Relaxed structures: Fm-3m Ag(110) on C2/c NdNbO4(010)

7 cells of Ag(110) on 3 of NdNbO4(010), with [1-1-1] along [100]; the film is strained by +3.6% and −1.5% in the plane and −0.3% along its normal. The learned potential PET-MAD placed the film on the substrate, for up to three pairs of terminations. DFT then relaxed up to 6 Å on each side of the interface, with the rest of the substrate held and the rest of the film rigid, and the same atoms of each slab alone.

The interface (Ag56Nb24Nd24O96), relaxed in r2SCAN+rVV10:
200
Lattice="-4.7503 5.4473 0 -10.72 -5.4473 0 0 0 48" pbc="T T F"
O -10.645 -1.047 7.072
O -5.488 -1.047 7.072
O -12.56 1.066 7.071
O -7.403 1.066 7.071
O -2.246 1.066 7.071
O -5.082 4.4 7.072
Nd -9.23 -2.718 7.947
Nd -8.823 2.729 7.947
Nd -3.667 2.729 7.947
Nb -11.605 0.007 8.207
Nb -6.448 0.007 8.207
Nb -1.291 0.007 8.207
O -10.771 -4.188 9.009
O -12.837 -1.253 9.008
O -7.68 -1.253 9.008
O -2.523 -1.253 9.008
O -10.364 1.259 9.009
O -5.208 1.259 9.009
O -8.264 -4.128 9.803
O -10.188 -1.315 9.803
O -5.031 -1.315 9.803
O -7.858 1.32 9.803
O -2.701 1.32 9.803
O -4.625 4.132 9.803
Nb -14.181 0.003 10.578
Nb -9.024 0.003 10.578
Nb -3.868 0.003 10.578
Nd -11.805 -2.72 10.911
Nd -6.648 -2.72 10.911
Nd -6.242 2.727 10.911
O -10.599 -4.631 11.761
O -13.018 -0.815 11.763
O -7.861 -0.815 11.763
O -2.705 -0.815 11.763
O -10.192 0.816 11.761
O -5.035 0.816 11.761
O -8.043 -3.552 12.825
O -10.413 -1.895 12.825
O -5.256 -1.895 12.825
O -7.636 1.895 12.825
O -2.479 1.895 12.825
O -4.849 3.552 12.825
Nd -11.603 0 13.705
Nd -6.446 0 13.705
Nd -1.289 0 13.705
Nb -9.228 -2.724 13.981
Nb -8.821 2.724 13.981
Nb -3.664 2.724 13.981
O -10.368 -4.031 14.798
O -13.244 -1.416 14.798
O -8.087 -1.416 14.798
O -2.93 -1.416 14.798
O -9.962 1.416 14.798
O -4.805 1.416 14.798
O -10.665 -1.416 15.531
O -5.509 -1.416 15.531
O -12.54 1.416 15.531
O -7.383 1.416 15.531
O -2.226 1.416 15.531
O -5.102 4.031 15.531
Nb -11.806 -2.724 16.348
Nb -6.649 -2.724 16.348
Nb -6.243 2.724 16.348
Nd -14.181 0 16.624
Nd -9.024 0 16.624
Nd -3.868 0 16.624
O -10.621 -3.552 17.504
O -12.991 -1.895 17.504
O -7.834 -1.895 17.504
O -10.214 1.895 17.504
O -5.058 1.895 17.504
O -7.428 3.552 17.504
O -10.418 -0.829 18.468
O -5.261 -0.829 18.468
O -12.788 0.829 18.468
O -7.631 0.829 18.468
O -2.474 0.829 18.468
O -4.854 4.619 18.468
Nd -9.228 -2.724 19.348
Nd -8.821 2.724 19.348
Nd -3.664 2.724 19.348
Nb -11.603 0 19.624
Nb -6.446 0 19.624
Nb -1.289 0 19.624
O -10.869 -4.14 20.441
O -12.743 -1.308 20.441
O -7.586 -1.308 20.441
O -10.462 1.308 20.441
O -5.306 1.308 20.441
O -7.18 4.14 20.441
O -8.29 -4.14 21.174
O -10.165 -1.308 21.174
O -5.008 -1.308 21.174
O -7.884 1.308 21.174
O -2.727 1.308 21.174
O -4.602 4.14 21.174
Nb -14.181 0 21.991
Nb -9.024 0 21.991
Nb -3.868 0 21.991
Nd -11.806 -2.724 22.267
Nd -6.649 -2.724 22.267
Nd -6.243 2.724 22.267
O -10.616 -4.619 23.147
O -12.996 -0.829 23.147
O -7.839 -0.829 23.147
O -2.682 -0.829 23.147
O -10.209 0.829 23.147
O -5.053 0.829 23.147
O -8.046 -3.562 24.121
O -10.407 -1.891 24.129
O -5.253 -1.885 24.125
O -7.639 1.893 24.133
O -2.488 1.892 24.126
O -4.84 3.557 24.124
Nd -11.597 0 24.997
Nd -6.45 0.002 24.999
Nd -1.289 0.001 24.997
Nb -9.223 -2.73 25.284
Nb -8.824 2.732 25.287
Nb -3.664 2.725 25.287
O -10.424 -4.016 26.067
O -13.177 -1.442 26.081
O -8.036 -1.431 26.068
O -2.877 -1.427 26.069
O -10.006 1.43 26.071
O -4.869 1.445 26.081
O -7.912 -4.014 26.842
O -2.338 1.409 26.842
O -4.986 4.043 26.837
O -10.564 -1.427 26.86
O -5.388 -1.434 26.852
O -7.476 1.429 26.871
Nb -11.796 -2.752 27.583
Nb -6.652 -2.725 27.612
Nb -6.243 2.757 27.59
Nd -14.14 -0.026 27.927
Nd -9.022 0.001 27.905
Nd -3.908 0.03 27.927
O -10.811 -3.789 28.735
O -7.223 3.804 28.737
O -12.795 -1.785 28.774
O -7.565 -1.645 28.759
O -10.507 1.624 28.762
O -5.23 1.807 28.779
Ag -6.129 -0.71 30.837
Ag -11.86 0.849 30.837
Ag -9.956 -3.822 30.926
Ag -3.287 -1.484 30.935
Ag -2.214 2.4 30.898
Ag -5.059 3.185 30.89
Ag -8.983 0.073 31.055
Ag -13.829 -0.684 32.199
Ag -1.26 0.068 32.225
Ag -4.16 0.825 32.207
Ag -8.055 -2.288 32.284
Ag -10.954 -1.491 32.262
Ag -7.027 1.634 32.271
Ag -9.936 2.428 32.288
Ag -10.037 -3.821 33.733
Ag -3.2 -1.486 33.738
Ag -6.117 -0.692 33.711
Ag -11.872 0.831 33.706
Ag -2.201 2.402 33.693
Ag -5.063 3.188 33.692
Ag -8.995 0.072 33.793
Ag -8.057 -2.275 35.149
Ag -10.97 -1.492 35.147
Ag -13.833 -0.713 35.131
Ag -1.257 0.071 35.141
Ag -4.154 0.854 35.133
Ag -7.016 1.634 35.148
Ag -9.931 2.415 35.15
Ag -10.02 -3.82 36.591
Ag -3.216 -1.486 36.591
Ag -6.104 -0.707 36.591
Ag -8.993 0.071 36.591
Ag -11.882 0.849 36.591
Ag -2.189 2.405 36.591
Ag -5.078 3.184 36.591
Ag -8.061 -2.265 38.008
Ag -10.949 -1.487 38.008
Ag -13.838 -0.709 38.008
Ag -1.256 0.07 38.008
Ag -4.145 0.848 38.008
Ag -7.034 1.626 38.008
Ag -9.922 2.404 38.008
Ag -10.019 -3.822 39.503
Ag -3.215 -1.488 39.503
Ag -6.103 -0.709 39.503
Ag -8.992 0.069 39.503
Ag -11.88 0.847 39.503
Ag -2.188 2.403 39.503
Ag -5.076 3.182 39.503
Ag -8.064 -2.266 40.814
Ag -10.953 -1.488 40.814
Ag -13.841 -0.71 40.814
Ag -1.26 0.069 40.814
Ag -4.148 0.847 40.814
Ag -7.037 1.625 40.814
Ag -9.926 2.403 40.814

The strained slab of Fm-3m Ag(110) alone (Ag56), relaxed in r2SCAN+rVV10:
56
Lattice="-4.7503 5.4473 0 -10.72 -5.4473 0 0 0 23.04" pbc="T T F"
Ag -10.019 -3.815 6.576
Ag -3.215 -1.48 6.576
Ag -6.104 -0.702 6.576
Ag -8.992 0.076 6.576
Ag -11.881 0.854 6.576
Ag -2.188 2.411 6.576
Ag -5.077 3.189 6.576
Ag -8.059 -2.259 7.887
Ag -10.948 -1.48 7.887
Ag -13.836 -0.702 7.887
Ag -1.255 0.076 7.887
Ag -4.143 0.854 7.887
Ag -7.032 1.632 7.887
Ag -9.921 2.41 7.887
Ag -10.017 -3.815 9.382
Ag -3.213 -1.481 9.382
Ag -6.101 -0.702 9.382
Ag -8.99 0.076 9.382
Ag -11.879 0.854 9.382
Ag -2.186 2.41 9.382
Ag -5.074 3.189 9.382
Ag -8.059 -2.258 10.796
Ag -10.948 -1.48 10.796
Ag -13.836 -0.702 10.796
Ag -1.255 0.076 10.796
Ag -4.143 0.854 10.796
Ag -7.032 1.633 10.796
Ag -9.921 2.411 10.796
Ag -10.017 -3.814 12.241
Ag -3.213 -1.48 12.241
Ag -6.101 -0.702 12.241
Ag -8.99 0.076 12.241
Ag -11.879 0.855 12.241
Ag -2.186 2.411 12.241
Ag -5.074 3.189 12.241
Ag -8.058 -2.26 13.658
Ag -10.946 -1.481 13.658
Ag -13.835 -0.703 13.658
Ag -1.253 0.075 13.658
Ag -4.142 0.853 13.658
Ag -7.031 1.631 13.658
Ag -9.919 2.41 13.658
Ag -10.016 -3.817 15.153
Ag -3.211 -1.482 15.153
Ag -6.1 -0.704 15.153
Ag -8.989 0.074 15.153
Ag -11.877 0.853 15.153
Ag -2.184 2.409 15.153
Ag -5.073 3.187 15.153
Ag -8.061 -2.26 16.464
Ag -10.95 -1.482 16.464
Ag -13.838 -0.704 16.464
Ag -1.256 0.074 16.464
Ag -4.145 0.852 16.464
Ag -7.034 1.631 16.464
Ag -9.922 2.409 16.464
